Relaxed crystal structures

Li3P7 (R3m), relaxed in r2SCAN:
{"group": "R3m", "cell": {"a": 10.766, "c": 6.258}, "sites": [["P", "3a", 0, 0, 0.65], ["P", "9b", 0.8956, 0.1044, 0.4938], ["P", "9b", 0.9297, 0.0703, 0.1656], ["Li", "9b", 0.1592, 0.8408, 0.5176]]}

Li3P7 (R3c), relaxed in r2SCAN:
{"group": "R3c", "cell": {"a": 10.478, "c": 14.041}, "sites": [["P", "6a", 0, 0, 0.329], ["P", "18b", 0.1972, 1.0284, 0.2564], ["P", "18b", 0.1324, 1.0142, 0.11], ["Li", "18b", 0.2599, 0.2863, 0.1935]]}

Li3P7 (P63), relaxed in r2SCAN:
{"group": "P6_3", "cell": {"a": 7.277, "c": 10.253}, "sites": [["P", "2b", "1/3", "2/3", 0.352], ["P", "6c", 0.6111, 0.6884, 0.2528], ["P", "6c", 0.5192, 0.6848, 0.0527], ["Li", "6c", 0.9288, 0.6468, 0.3098]]}

Li3P7 (R3c), relaxed in r2SCAN:
{"group": "R3c", "cell": {"a": 7.257, "c": 30.972}, "sites": [["P", "6a", 0, 0, 0.1331], ["P", "18b", 0.2669, -0.0021, 0.1001], ["P", "18b", 0.1765, -0.0034, 0.0339], ["Li", "18b", 0.6053, 0.9965, 0.1206]]}
